Relaxed point defects in InGaAsP (R3m)

Each is one defect in a periodic cell, named by the atoms that it adds and removes. Nearby atoms may have rearranged, and its site needn't be the most stable one. Unless it was free, the lattice is the bulk crystal's, which may come from another functional.

P in place of one In atom (As12Ga12In11P13, charge +1, atomic moments summing to 0.5 μB), loosely relaxed in r2SCAN+rVV10:
48
Lattice="-8.1306 2.3471 -6.7053 -2.0326 -8.2149 -6.7053 -10.1633 1.1736 6.7053" pbc="T T T"
P -10.157 -5.863 -10.869
Ga -10.174 -3.514 -10.165
As -3.882 -7.117 -7.721
As -14.321 -3.536 -7.733
As -6.152 -3.549 -7.718
As -10.16 -3.431 -7.727
As -8.106 0.196 -7.719
In -16.326 -4.754 -6.671
In -8.209 -4.738 -6.706
In -4.067 -4.685 -6.695
In -12.22 -4.623 -6.736
In -14.251 -1.189 -6.703
In -6.09 -1.177 -6.694
In -10.147 -1.075 -6.683
P -12.199 -4.673 -4.187
P -8.159 -4.714 -4.157
P -4.086 -4.7 -4.153
P -14.239 -1.177 -4.16
P -6.116 -1.186 -4.152
P -16.254 -4.708 -4.126
P -18.305 -1.159 -4.129
P -10.166 -1.161 -4.148
P -12.185 2.336 -4.147
Ga -14.185 -5.883 -3.505
Ga -10.195 -5.882 -3.512
Ga -6.12 -5.877 -3.467
Ga -8.148 -2.366 -3.468
Ga -16.265 -2.347 -3.458
Ga -12.2 -2.334 -3.467
Ga -4.075 -2.35 -3.478
Ga -14.221 1.168 -3.466
Ga -6.1 1.163 -3.459
Ga -10.147 1.181 -3.444
As -10.305 -5.948 -1.017
As -8.188 -2.422 -1.029
As -4.086 -2.358 -1.04
As -12.217 -2.314 -1.031
As -14.207 1.139 -1.029
As -6.018 1.134 -1.021
As -10.07 1.223 -1.014
P -12.164 -7.022 -0.152
In -10.249 -3.545 0.032
In -8.075 -0.06 -0.029
In -12.118 0.042 -0.02
In -3.971 -0.034 0.022
P -12.2 -0.002 2.525
P -8.115 -0.009 2.519
Ga -10.155 -1.128 3.201

As in place of one In atom (As13Ga12In11P12, charge +1, atomic moments summing to 0.6 μB), loosely relaxed in r2SCAN+rVV10:
48
Lattice="-8.1306 2.3471 -6.7053 -2.0326 -8.2149 -6.7053 -10.1633 1.1736 6.7053" pbc="T T T"
P -10.166 -5.867 -10.789
Ga -10.174 -3.496 -10.158
As -3.96 -7.082 -7.741
As -14.29 -3.527 -7.735
As -10.156 -3.456 -7.726
As -6.135 -3.542 -7.725
As -8.115 0.109 -7.741
In -16.295 -4.742 -6.684
In -8.181 -4.726 -6.711
In -4.066 -4.681 -6.695
In -12.21 -4.641 -6.733
In -6.088 -1.179 -6.697
In -10.162 -1.105 -6.685
P -12.198 -4.678 -4.185
P -8.144 -4.705 -4.168
P -4.084 -4.697 -4.154
P -14.237 -1.178 -4.162
P -10.17 -1.167 -4.151
P -6.113 -1.187 -4.156
P -12.194 2.338 -4.151
P -16.259 -4.704 -4.141
P -18.302 -1.164 -4.143
Ga -14.196 -5.879 -3.513
Ga -10.18 -5.873 -3.527
Ga -6.115 -5.876 -3.466
Ga -8.145 -2.361 -3.468
Ga -16.263 -2.346 -3.462
Ga -12.202 -2.34 -3.467
Ga -4.073 -2.349 -3.472
Ga -14.227 1.168 -3.468
Ga -6.086 1.154 -3.454
Ga -10.174 1.167 -3.435
As -10.228 -5.908 -1.049
As -8.169 -2.398 -1.033
As -4.084 -2.357 -1.036
As -12.21 -2.325 -1.031
As -14.216 1.149 -1.033
As -6.039 1.145 -1.021
As -10.102 1.209 -1.01
As -12.164 -7.025 -0.066
In -10.221 -3.532 0.019
In -6.117 -3.53 0.003
In -12.147 0.028 -0.016
In -8.092 -0.041 -0.027
In -4.003 -0.032 0.019
P -12.204 -0.004 2.526
P -8.12 -0.005 2.52
Ga -10.157 -1.137 3.193

Ga in place of one P atom (As12Ga13In12P11, charge -1, atomic moments summing to 0.6 μB), relaxed in r2SCAN+rVV10:
48
Lattice="-8.1306 2.3471 -6.7053 -2.0326 -8.2149 -6.7053 -10.1633 1.1736 6.7053" pbc="T T T"
Ga -10.171 -5.868 -10.783
Ga -10.143 -3.504 -10.226
As -4.066 -7.038 -7.739
As -14.221 -3.514 -7.723
As -10.156 -3.489 -7.744
As -6.098 -3.523 -7.729
As -8.129 -0.005 -7.742
In -16.257 -4.691 -6.701
In -12.173 -4.701 -6.732
In -8.15 -4.705 -6.721
In -4.075 -4.701 -6.682
In -10.157 -1.176 -6.672
In -6.11 -1.181 -6.686
P -16.207 -4.7 -4.158
P -12.186 -4.717 -4.173
P -8.114 -4.686 -4.163
P -14.231 -1.172 -4.157
P -18.274 -1.122 -4.157
P -4.065 -4.673 -4.142
P -10.207 -1.212 -4.132
P -6.085 -1.18 -4.145
P -12.256 2.332 -4.134
Ga -14.205 -5.872 -3.48
Ga -10.143 -5.855 -3.476
Ga -6.086 -5.871 -3.458
Ga -12.209 -2.38 -3.463
Ga -4.093 -2.358 -3.471
Ga -16.258 -2.343 -3.466
Ga -8.129 -2.335 -3.46
Ga -14.267 1.184 -3.464
Ga -10.197 1.157 -3.539
Ga -6.075 1.188 -3.526
As -10.158 -5.866 -1.029
As -12.203 -2.354 -1.019
As -8.122 -2.344 -1.02
As -4.044 -2.333 -1.02
As -14.24 1.172 -1.02
As -10.174 1.17 -1.049
As -6.069 1.165 -1.042
In -10.16 -3.52 0.005
In -6.08 -3.509 0.001
In -12.197 0.001 -0.003
In -8.127 0.024 -0.03
In -4.065 0.009 0.032
In -0.01 -0.01 -0.01
P -12.206 -0.004 2.547
P -8.147 0.023 2.529
Ga -10.157 -1.149 3.223

Ga in place of one As atom (As11Ga13In12P12, charge -2), loosely relaxed in r2SCAN+rVV10:
48
Lattice="-8.1306 2.3471 -6.7053 -2.0326 -8.2149 -6.7053 -10.1633 1.1736 6.7053" pbc="T T T"
P -10.188 -5.887 -10.837
Ga -10.144 -3.528 -10.16
As -14.212 -3.537 -7.756
As -4.077 -7.11 -7.711
As -10.145 -3.566 -7.726
As -5.995 -3.466 -7.721
As -8.197 0.013 -7.711
In -20.237 -4.652 -6.679
In -12.212 -4.72 -6.733
In -16.358 -4.553 -6.687
In -8.037 -4.647 -6.747
In -10.193 -1.215 -6.718
P -12.21 -4.704 -4.207
P -8.112 -4.685 -4.222
P -4.044 -4.703 -4.182
P -14.223 -1.172 -4.174
P -10.17 -1.183 -4.173
P -6.094 -1.154 -4.182
P -12.209 2.345 -4.173
P -16.238 -4.695 -4.131
P -18.283 -1.158 -4.132
Ga -6.098 -5.849 -3.48
Ga -12.2 -2.373 -3.45
Ga -8.114 -2.357 -3.479
Ga -4.063 -2.348 -3.478
Ga -14.253 1.182 -3.451
Ga -6.09 1.192 -3.452
Ga -14.221 -5.87 -3.444
Ga -10.154 -5.866 -3.445
Ga -16.251 -2.343 -3.441
Ga -10.177 1.166 -3.448
Ga -10.199 -5.897 -1.111
As -12.102 -2.392 -1.014
As -4.076 -2.357 -1.038
As -8.137 -2.331 -1.05
As -10.22 1.136 -1.016
As -6.121 1.202 -1.019
As -14.218 1.271 -1.014
In -10.09 -3.687 0.016
In -14.154 -3.57 -0.041
In -6.117 -3.533 -0.036
In -12.287 -0.056 -0.028
In -8.157 -0.007 -0.027
In -4.106 -0.011 -0.013
In -16.265 0.083 -0.041
P -12.205 -0.007 2.53
P -8.147 -0.014 2.498
Ga -10.163 -1.171 3.26

Ga in place of one As atom (As11Ga13In12P12, charge -1, atomic moments summing to 0.6 μB), loosely relaxed in r2SCAN+rVV10:
48
Lattice="-8.1306 2.3471 -6.7053 -2.0326 -8.2149 -6.7053 -10.1633 1.1736 6.7053" pbc="T T T"
P -10.144 -5.863 -10.757
Ga -10.162 -3.487 -10.127
As -14.344 -3.551 -7.767
As -6.114 -3.532 -7.763
As -3.946 -7.069 -7.697
As -10.198 -3.453 -7.706
As -8.095 0.112 -7.696
In -8.168 -4.724 -6.805
In -12.278 -4.64 -6.755
In -16.426 -4.748 -6.665
In -10.125 -1.102 -6.699
In -20.129 -4.585 -6.565
P -8.133 -4.7 -4.277
P -12.213 -4.681 -4.226
P -4.071 -4.694 -4.176
P -14.228 -1.178 -4.194
P -10.165 -1.163 -4.16
P -6.103 -1.188 -4.178
P -12.186 2.336 -4.159
P -16.236 -4.72 -4.123
P -18.303 -1.141 -4.123
Ga -10.163 -5.869 -3.544
Ga -6.125 -5.858 -3.499
Ga -12.201 -2.354 -3.467
Ga -8.137 -2.384 -3.496
Ga -16.259 -2.348 -3.482
Ga -4.063 -2.347 -3.472
Ga -14.234 1.167 -3.468
Ga -14.192 -5.865 -3.439
Ga -6.063 1.148 -3.423
Ga -10.166 1.169 -3.424
Ga -10.087 -5.829 -1.194
As -8.214 -2.437 -1.058
As -4.075 -2.356 -1.031
As -12.205 -2.304 -1.027
As -14.193 1.141 -1.029
As -6.052 1.099 -1.001
As -10.121 1.195 -0.999
In -10.291 -3.645 0.041
In -14.24 -3.514 -0.033
In -6.134 -3.545 -0.042
In -8.122 -0.101 -0.048
In -16.26 -0.016 -0.036
In -12.164 0.016 0.009
In -3.977 -0.009 0.007
P -8.125 -0.025 2.482
P -12.19 0.002 2.554
Ga -10.142 -1.146 3.267

In in place of one P atom (As12Ga12In13P11, charge -2), loosely relaxed in r2SCAN+rVV10:
48
Lattice="-8.1306 2.3471 -6.7053 -2.0326 -8.2149 -6.7053 -10.1633 1.1736 6.7053" pbc="T T T"
In -10.186 -5.881 -10.826
Ga -10.121 -3.43 -10.161
As -4.084 -7.044 -7.811
As -8.141 -0.013 -7.81
As -14.235 -3.513 -7.73
As -6.078 -3.508 -7.743
As -10.153 -3.428 -7.698
In -8.134 -4.696 -6.769
In -16.296 -4.682 -6.733
In -12.172 -4.683 -6.747
In -4.078 -4.739 -6.686
In -14.219 -1.165 -6.697
In -6.143 -1.16 -6.686
In -10.141 -1.124 -6.618
P -16.196 -4.687 -4.196
P -12.18 -4.72 -4.195
P -8.078 -4.662 -4.214
P -14.224 -1.169 -4.155
P -18.259 -1.116 -4.194
P -4.056 -4.673 -4.14
P -10.224 -1.219 -4.086
P -6.078 -1.173 -4.14
P -12.267 2.323 -4.085
Ga -14.218 -5.859 -3.52
Ga -6.079 -5.863 -3.463
Ga -10.1 -5.827 -3.539
Ga -12.214 -2.406 -3.456
Ga -4.115 -2.373 -3.454
Ga -16.249 -2.337 -3.481
Ga -8.122 -2.33 -3.465
Ga -14.288 1.191 -3.455
Ga -5.997 1.167 -3.454
Ga -10.26 1.12 -3.391
As -10.154 -5.861 -1.136
As -12.216 -2.363 -1.012
As -8.129 -2.353 -1.026
As -4.052 -2.342 -0.999
As -6.011 1.135 -0.99
As -14.25 1.163 -1.011
As -10.22 1.142 -0.941
In -10.17 -3.556 -0.026
In -8.109 0.017 -0.039
In -12.24 -0.027 0.06
In -4.011 -0.01 0.089
P -8.146 0.031 2.512
P -12.238 -0.022 2.58
Ga -10.153 -1.164 3.186
In -10.162 1.176 6.603

In in place of one P atom (As12Ga12In13P11, charge -1, atomic moments summing to 0.6 μB), relaxed in r2SCAN+rVV10:
48
Lattice="-8.1306 2.3471 -6.7053 -2.0326 -8.2149 -6.7053 -10.1633 1.1736 6.7053" pbc="T T T"
In -10.185 -5.876 -10.792
Ga -10.129 -3.382 -10.213
As -4.101 -7.023 -7.753
As -8.135 -0.038 -7.756
As -14.223 -3.511 -7.724
As -10.155 -3.473 -7.738
As -6.095 -3.519 -7.735
In -16.256 -4.699 -6.705
In -12.174 -4.696 -6.741
In -8.143 -4.703 -6.739
In -4.078 -4.696 -6.673
In -14.215 -1.164 -6.696
In -6.109 -1.182 -6.676
In -10.167 -1.171 -6.642
P -16.168 -4.695 -4.167
P -12.174 -4.731 -4.181
P -8.096 -4.675 -4.183
P -14.23 -1.172 -4.152
P -18.249 -1.09 -4.167
P -4.074 -4.653 -4.136
P -10.232 -1.252 -4.11
P -6.072 -1.199 -4.14
P -12.299 2.329 -4.11
Ga -14.186 -5.873 -3.489
Ga -6.085 -5.867 -3.453
Ga -10.115 -5.838 -3.501
Ga -12.226 -2.411 -3.456
Ga -4.095 -2.359 -3.454
Ga -16.248 -2.339 -3.468
Ga -8.127 -2.336 -3.453
Ga -10.309 1.09 -3.492
Ga -5.964 1.137 -3.512
Ga -14.3 1.184 -3.457
As -10.123 -5.845 -1.066
As -12.211 -2.355 -1.014
As -8.122 -2.346 -1.018
As -4.048 -2.337 -1.005
As -14.245 1.166 -1.015
As -10.195 1.158 -1.018
As -6.052 1.156 -1.035
In -10.166 -3.515 0.001
In -12.209 -0.006 0.025
In -8.123 0.023 -0.038
In -4.064 -0.005 0.063
P -8.153 0.041 2.522
P -12.213 -0.009 2.568
Ga -10.149 -1.133 3.213
In -10.16 1.176 6.532

In in place of one As atom (As11Ga12In13P12, charge -2), loosely relaxed in r2SCAN+rVV10:
48
Lattice="-8.1306 2.3471 -6.7053 -2.0326 -8.2149 -6.7053 -10.1633 1.1736 6.7053" pbc="T T T"
P -10.21 -5.897 -10.78
Ga -10.136 -3.525 -10.142
As -14.194 -3.473 -7.769
As -4.151 -7.108 -7.712
As -10.15 -3.63 -7.719
As -5.897 -3.406 -7.682
As -8.231 -0.044 -7.709
In -12.258 -4.774 -6.785
In -7.963 -4.604 -6.794
In -10.209 -1.289 -6.714
In -16.304 -4.433 -6.591
In -8.237 2.284 -6.591
P -12.228 -4.712 -4.268
P -8.074 -4.663 -4.28
P -4.025 -4.701 -4.174
P -10.162 -1.197 -4.174
P -6.081 -1.138 -4.172
P -12.217 2.36 -4.174
P -16.219 -4.672 -4.063
P -18.255 -1.152 -4.064
P -14.188 -1.154 -4.147
Ga -10.126 -5.848 -3.654
Ga -14.21 -5.894 -3.452
Ga -6.09 -5.839 -3.491
Ga -8.1 -2.353 -3.493
Ga -4.053 -2.343 -3.474
Ga -12.175 -2.402 -3.439
Ga -16.206 -2.315 -3.386
Ga -14.263 1.215 -3.44
Ga -10.204 1.15 -3.436
Ga -6.088 1.198 -3.439
In -10.327 -5.978 -1.202
As -8.074 -2.345 -1.064
As -11.998 -2.485 -0.999
As -4.023 -2.327 -1.035
As -10.32 1.079 -1.022
As -6.18 1.232 -1.015
As -14.24 1.4 -1
In -12.418 -0.139 -0.084
In -8.226 -0.017 -0.079
In -14.086 -3.59 -0.028
In -6.04 -3.487 -0.009
In -4.182 0.011 -0.009
In -16.25 0.157 -0.029
In -9.953 -3.708 0.112
P -8.159 -0.023 2.438
P -12.212 -0.014 2.5
Ga -10.173 -1.149 3.258

In in place of one As atom (As11Ga12In13P12, charge -1, atomic moments summing to 0.6 μB), loosely relaxed in r2SCAN+rVV10:
48
Lattice="-8.1306 2.3471 -6.7053 -2.0326 -8.2149 -6.7053 -10.1633 1.1736 6.7053" pbc="T T T"
In -10.054 -5.78 -13.173
P -10.155 -5.861 -10.686
Ga -10.168 -3.469 -10.104
As -14.354 -3.544 -7.782
As -6.085 -3.509 -7.761
As -3.966 -7.071 -7.678
As -10.195 -3.448 -7.693
As -8.104 0.127 -7.679
In -8.143 -4.715 -6.859
In -12.289 -4.631 -6.794
In -10.128 -1.099 -6.698
In -16.349 -4.794 -6.582
P -12.229 -4.67 -4.273
P -8.112 -4.69 -4.34
P -4.072 -4.693 -4.176
P -14.219 -1.173 -4.2
P -10.162 -1.156 -4.159
P -6.101 -1.183 -4.174
P -12.181 2.338 -4.162
P -16.213 -4.725 -4.063
P -18.296 -1.123 -4.065
Ga -10.157 -5.867 -3.737
Ga -6.131 -5.858 -3.511
Ga -12.191 -2.354 -3.475
Ga -8.137 -2.388 -3.514
Ga -16.239 -2.337 -3.472
Ga -4.064 -2.347 -3.468
Ga -14.23 1.177 -3.479
Ga -14.171 -5.874 -3.42
Ga -6.057 1.143 -3.407
Ga -10.177 1.167 -3.395
In -10.098 -5.869 -1.261
As -8.22 -2.473 -1.079
As -4.076 -2.357 -1.032
As -12.197 -2.305 -1.034
As -14.191 1.136 -1.037
As -6.064 1.091 -0.995
As -10.138 1.185 -0.978
In -8.132 -0.139 -0.093
In -14.227 -3.51 -0.031
In -6.13 -3.544 -0.046
In -16.261 0.005 -0.031
In -12.18 0.004 0.017
In -3.996 -0.014 0.005
In -10.302 -3.593 0.12
P -8.125 -0.048 2.429
P -12.192 0.001 2.563
Ga -10.14 -1.124 3.283

As in place of one In atom (As24Ga23In22P23, charge +2), relaxed in r2SCAN+rVV10:
92
Lattice="0 2.3471 13.4107 12.1959 -2.3471 6.7053 10.1633 10.562 0" pbc="T T T"
P 10.165 10.56 2.377
P 4.097 0.005 2.575
P 6.11 3.514 2.562
P 8.118 7.023 2.575
P 12.2 7.021 2.565
Ga 12.243 9.357 3.195
Ga 8.146 2.345 3.258
Ga 4.073 2.357 3.264
Ga 6.077 5.847 3.278
Ga 10.157 5.86 3.278
As 8.17 9.408 5.636
As 12.2 9.402 5.634
As 10.249 -1.23 5.743
As 8.167 2.31 5.692
As 4.081 2.374 5.694
As 12.208 2.372 5.667
As 6.109 5.841 5.711
As 10.16 5.885 5.712
As 14.235 5.872 5.693
As 16.318 9.408 5.696
In 2.044 1.177 6.675
In 6.103 1.193 6.724
In 10.216 1.188 6.739
In 14.201 1.2 6.738
In 4.04 4.716 6.735
In 8.147 4.663 6.724
In 12.195 4.715 6.721
In 16.234 4.653 6.718
In 10.18 8.24 6.718
In 14.25 8.233 6.67
In 18.29 8.151 6.741
P 2.034 1.178 9.233
P 14.225 8.228 9.225
P 6.096 1.179 9.266
P 10.149 1.198 9.267
P 14.242 1.199 9.267
P 4.042 4.681 9.294
P 8.118 4.709 9.271
P 12.184 4.712 9.267
P 16.261 4.687 9.26
P 18.272 8.22 9.267
P 10.163 8.253 9.279
Ga 12.191 0.055 9.891
Ga 1.985 3.5 9.922
Ga 16.236 7.032 9.949
Ga 20.273 7.014 9.907
Ga 8.115 7.06 9.945
Ga 12.198 7.06 9.947
Ga 10.157 10.617 9.921
Ga 14.228 10.557 9.937
Ga 8.118 0.007 9.967
Ga 6.091 3.517 9.978
Ga 10.146 3.547 9.971
Ga 14.217 3.549 9.971
As 12.207 -0.026 12.327
As 8.125 0.016 12.398
As 1.956 3.479 12.447
As 10.142 3.532 12.403
As 6.076 3.554 12.419
As 14.219 3.553 12.401
As 16.268 7.035 12.38
As 8.168 7.092 12.385
As 12.174 7.102 12.384
As 14.249 10.574 12.373
As 10.161 10.67 12.452
In 12.186 2.329 13.357
In 8.112 2.352 13.438
In 6.133 5.911 13.43
In 10.174 5.877 13.423
In 14.206 5.91 13.406
In 18.319 5.866 13.369
In 16.266 9.375 13.413
In 20.328 9.4 13.38
In 4.075 2.323 13.455
In 8.089 9.416 13.459
In 12.239 9.429 13.45
P 12.196 2.347 15.925
P 18.286 5.867 15.929
P 20.321 9.388 15.937
P 8.162 2.336 15.996
P 10.169 5.874 15.966
P 14.226 5.876 15.951
P 16.264 9.384 15.959
Ga 10.209 1.147 16.624
Ga 12.198 4.701 16.641
Ga 16.244 4.695 16.649
Ga 18.283 8.2 16.639
Ga 6.123 1.155 16.676
Ga 14.236 8.204 16.677
As 16.26 4.653 19.089
As 18.268 8.185 19.077
As 12.197 0.001 20.067

P in place of one In atom (As23Ga23In22P24, charge +2), relaxed in r2SCAN+rVV10:
92
Lattice="0 2.3471 13.4107 12.1959 -2.3471 6.7053 10.1633 10.562 0" pbc="T T T"
P 10.187 10.569 2.246
P 6.132 3.519 2.546
P 12.225 7.03 2.546
P 4.127 0.013 2.556
P 8.133 7.03 2.559
Ga 4.093 2.363 3.244
Ga 8.169 2.356 3.249
Ga 12.27 9.367 3.155
Ga 6.092 5.849 3.27
Ga 10.178 5.878 3.268
As 8.21 9.43 5.596
As 12.228 9.42 5.6
As 8.201 2.313 5.682
As 4.104 2.389 5.676
As 12.23 2.387 5.651
As 6.132 5.845 5.703
As 10.184 5.906 5.705
As 14.263 5.885 5.671
As 16.358 9.42 5.685
As 10.354 -1.268 5.766
In 14.28 8.247 6.644
In 2.065 1.191 6.654
In 6.126 1.209 6.708
In 10.25 1.177 6.72
In 14.213 1.189 6.719
In 4.056 4.728 6.729
In 8.176 4.669 6.713
In 12.222 4.732 6.706
In 16.251 4.655 6.704
In 18.336 8.159 6.717
In 10.212 8.268 6.704
P 2.05 1.189 9.216
P 10.172 1.219 9.248
P 14.266 1.215 9.249
P 16.283 4.702 9.248
P 14.243 8.246 9.203
P 18.288 8.236 9.242
P 6.117 1.197 9.25
P 4.053 4.686 9.291
P 8.138 4.727 9.261
P 12.208 4.733 9.252
P 10.181 8.279 9.268
Ga 12.214 0.068 9.848
Ga 8.143 0.025 9.943
Ga 1.992 3.503 9.925
Ga 20.292 7.025 9.86
Ga 8.133 7.081 9.929
Ga 12.215 7.082 9.935
Ga 16.255 7.051 9.935
Ga 10.176 10.64 9.925
Ga 14.248 10.574 9.924
Ga 6.111 3.533 9.97
Ga 10.169 3.569 9.956
Ga 14.239 3.566 9.958
As 12.23 -0.022 12.289
As 8.149 0.032 12.377
As 10.158 3.546 12.39
As 6.089 3.567 12.413
As 14.236 3.569 12.39
As 16.295 7.045 12.366
As 8.195 7.118 12.369
As 12.188 7.13 12.371
As 14.271 10.587 12.359
As 1.89 3.44 12.476
As 10.179 10.776 12.48
In 12.203 2.332 13.334
In 18.36 5.88 13.342
In 4.076 2.34 13.435
P 0.019 2.358 13.358
In 8.129 2.363 13.431
In 6.16 5.931 13.412
In 10.194 5.893 13.409
In 14.222 5.932 13.388
In 8.121 9.445 13.443
In 16.292 9.388 13.394
In 20.353 9.413 13.36
In 12.246 9.461 13.432
P 12.216 2.355 15.907
P 14.246 5.881 15.932
P 18.305 5.883 15.906
P 16.287 9.394 15.94
P 20.344 9.401 15.922
P 8.189 2.345 15.991
P 10.189 5.891 15.953
Ga 10.238 1.155 16.624
Ga 12.214 4.71 16.625
Ga 16.264 4.705 16.632
Ga 18.303 8.211 16.622
Ga 6.151 1.162 16.666
Ga 14.264 8.208 16.653
As 16.273 4.653 19.074
As 18.285 8.188 19.061

Ga in place of one P atom (As23Ga24In23P22, charge -2), relaxed in r2SCAN+rVV10:
92
Lattice="0 2.3471 13.4107 12.1959 -2.3471 6.7053 10.1633 10.562 0" pbc="T T T"
In 10.156 10.559 0.058
P 6.087 3.497 2.547
P 4.1 -0.017 2.563
P 8.108 7.013 2.559
P 12.232 6.999 2.562
Ga 10.169 10.563 2.592
Ga 4.05 2.328 3.241
Ga 8.127 2.338 3.243
Ga 6.102 5.841 3.232
Ga 10.162 5.866 3.237
Ga 12.179 9.383 3.223
As 10.183 -1.177 5.637
As 4.062 2.341 5.684
As 8.144 2.346 5.681
As 12.197 2.352 5.71
As 6.104 5.88 5.672
As 10.172 5.871 5.675
As 14.247 5.874 5.691
As 8.097 9.367 5.68
As 12.254 9.358 5.693
As 16.283 9.377 5.687
In 10.163 1.142 6.723
In 14.222 1.137 6.728
In 2.007 1.153 6.684
In 6.098 1.169 6.695
In 4.068 4.697 6.68
In 8.133 4.699 6.698
In 12.202 4.704 6.711
In 16.276 4.696 6.718
In 10.169 8.237 6.67
In 18.33 8.238 6.733
In 14.25 8.214 6.759
P 2.021 1.175 9.239
P 6.083 1.172 9.248
P 4.077 4.694 9.223
P 8.107 4.717 9.25
P 10.146 8.192 9.221
P 10.142 1.226 9.266
P 14.237 1.212 9.272
P 12.195 4.704 9.259
P 16.273 4.717 9.267
P 14.214 8.214 9.301
P 18.258 8.215 9.275
Ga 8.128 0.002 9.943
Ga 12.186 -0.013 9.924
Ga 2.049 3.523 9.946
Ga 6.086 3.516 9.943
Ga 10.134 3.54 9.938
Ga 14.244 3.532 9.94
Ga 20.335 7.048 9.918
Ga 10.153 10.532 9.933
Ga 8.115 7.048 9.956
Ga 12.172 7.044 9.956
Ga 16.251 7.06 9.967
Ga 14.206 10.569 9.967
As 10.171 10.583 12.343
As 8.143 0.002 12.384
As 12.199 0.053 12.399
As 2.018 3.509 12.353
As 6.084 3.52 12.376
As 10.172 3.534 12.379
As 14.224 3.537 12.384
As 16.274 7.042 12.408
As 8.136 7.059 12.394
As 12.198 7.058 12.395
As 14.231 10.568 12.403
In 4.037 2.361 13.43
In 8.128 2.356 13.387
In 6.105 5.866 13.409
In 10.163 5.873 13.417
In 14.227 5.876 13.422
In 8.164 9.413 13.428
In 12.173 9.411 13.429
In 16.269 9.396 13.418
In 20.353 9.373 13.389
In 12.196 2.362 13.45
In 18.299 5.864 13.459
P 8.14 2.35 15.93
P 20.327 9.391 15.945
P 12.205 2.36 15.987
P 14.24 5.841 15.973
P 10.165 5.858 15.966
P 18.274 5.869 15.998
P 16.267 9.392 15.968
Ga 10.154 1.183 16.639
Ga 6.112 1.188 16.655
Ga 12.194 4.692 16.688
Ga 16.259 4.671 16.677
Ga 14.232 8.186 16.658
Ga 18.293 8.222 16.674
As 16.251 4.688 19.113
As 18.31 8.231 19.111
